Relaxed structures: MgTlO6I

In MgTlO6I, every I atom was replaced by Cl or Br. Each began in the structure of MgTlO6I, and the atoms and the lattice relaxed within its symmetry.

MgTlO6I (P312), relaxed in revTPSS (VASP):
{"group": "P312", "cell": {"a": 5.22, "c": 4.715}, "sites": [["I", "1f", "2/3", "1/3", 0.5], ["Mg", "1d", "1/3", "2/3", 0.5], ["O", "6l", 0.3747, 0.0218, 0.7245], ["Tl", "1a", 0, 0, 0]]}

MgTlO6I (P312), relaxed in vdW-DF-cx (SIESTA):
{"group": "P312", "cell": {"a": 5.31, "c": 4.695}, "sites": [["I", "1f", "2/3", "1/3", 0.5], ["Mg", "1d", "1/3", "2/3", 0.5], ["O", "6l", 0.3712, 0.0135, 0.732], ["Tl", "1a", 0, 0, 0]]}

MgTlO6Cl (P312), unstable to distortion according to a learned potential, relaxed in PBEsol (our DFT code):
{"group": "P312", "cell": {"a": 4.976, "c": 4.593}, "sites": [["Cl", "1f", "2/3", "1/3", 0.5], ["Mg", "1d", "1/3", "2/3", 0.5], ["O", "6l", 0.3978, 0.0471, 0.7104], ["Tl", "1a", 0, 0, 0]]}

MgTlO6Cl (P312), unstable to distortion according to a learned potential, relaxed in revTPSS (VASP):
{"group": "P312", "cell": {"a": 5.002, "c": 4.636}, "sites": [["Cl", "1f", "2/3", "1/3", 0.5], ["Mg", "1d", "1/3", "2/3", 0.5], ["O", "6l", 0.3969, 0.0451, 0.711], ["Tl", "1a", 0, 0, 0]]}

MgTlO6Cl (P312), unstable to distortion according to a learned potential, relaxed in HSE06 (our DFT code):
{"group": "P312", "cell": {"a": 4.926, "c": 4.571}, "sites": [["Cl", "1f", "2/3", "1/3", 0.5], ["Mg", "1d", "1/3", "2/3", 0.5], ["O", "6l", 0.3976, 0.0502, 0.708], ["Tl", "1a", 0, 0, 0]]}

MgTlO6Br (P312), relaxed in revTPSS (VASP):
{"group": "P312", "cell": {"a": 5.111, "c": 4.694}, "sites": [["Br", "1f", "2/3", "1/3", 0.5], ["Mg", "1d", "1/3", "2/3", 0.5], ["O", "6l", 0.3846, 0.0307, 0.7199], ["Tl", "1a", 0, 0, 0]]}

MgTlO6Br (P312), relaxed in HSE06 (our DFT code):
{"group": "P312", "cell": {"a": 5.041, "c": 4.64}, "sites": [["Br", "1f", "2/3", "1/3", 0.5], ["Mg", "1d", "1/3", "2/3", 0.5], ["O", "6l", 0.3853, 0.0363, 0.7165], ["Tl", "1a", 0, 0, 0]]}

MgTlO6Br (P312), relaxed in vdW-DF-cx (SIESTA):
{"group": "P312", "cell": {"a": 5.168, "c": 4.676}, "sites": [["Br", "1f", "2/3", "1/3", 0.5], ["Mg", "1d", "1/3", "2/3", 0.5], ["O", "6l", 0.3839, 0.0268, 0.7252], ["Tl", "1a", 0, 0, 0]]}

MgTlO6Br (P312), held on the lattice of MgTlO6I, relaxed in r2SCAN (our DFT code):
{"group": "P312", "cell": {"a": 5.185, "c": 4.689}, "sites": [["Br", "1f", "2/3", "1/3", 0.5], ["Mg", "1d", "1/3", "2/3", 0.5], ["O", "6l", 0.3866, 0.0354, 0.7165], ["Tl", "1a", 0, 0, 0]]}

MgTlO6Br (P312), held on the lattice of MgTlO6I, relaxed in PBEsol (our DFT code):
{"group": "P312", "cell": {"a": 5.205, "c": 4.68}, "sites": [["Br", "1f", "2/3", "1/3", 0.5], ["Mg", "1d", "1/3", "2/3", 0.5], ["O", "6l", 0.3867, 0.0344, 0.7178], ["Tl", "1a", 0, 0, 0]]}

MgTlO6Br (P312), held on the lattice of MgTlO6I, relaxed in revTPSS (VASP):
{"group": "P312", "cell": {"a": 5.219, "c": 4.716}, "sites": [["Br", "1f", "2/3", "1/3", 0.5], ["Mg", "1d", "1/3", "2/3", 0.5], ["O", "6l", 0.3862, 0.0329, 0.718], ["Tl", "1a", 0, 0, 0]]}

MgTlO6Br (P312), held on the lattice of MgTlO6I, relaxed in HSE06 (our DFT code):
{"group": "P312", "cell": {"a": 5.166, "c": 4.683}, "sites": [["Br", "1f", "2/3", "1/3", 0.5], ["Mg", "1d", "1/3", "2/3", 0.5], ["O", "6l", 0.3874, 0.0392, 0.7141], ["Tl", "1a", 0, 0, 0]]}
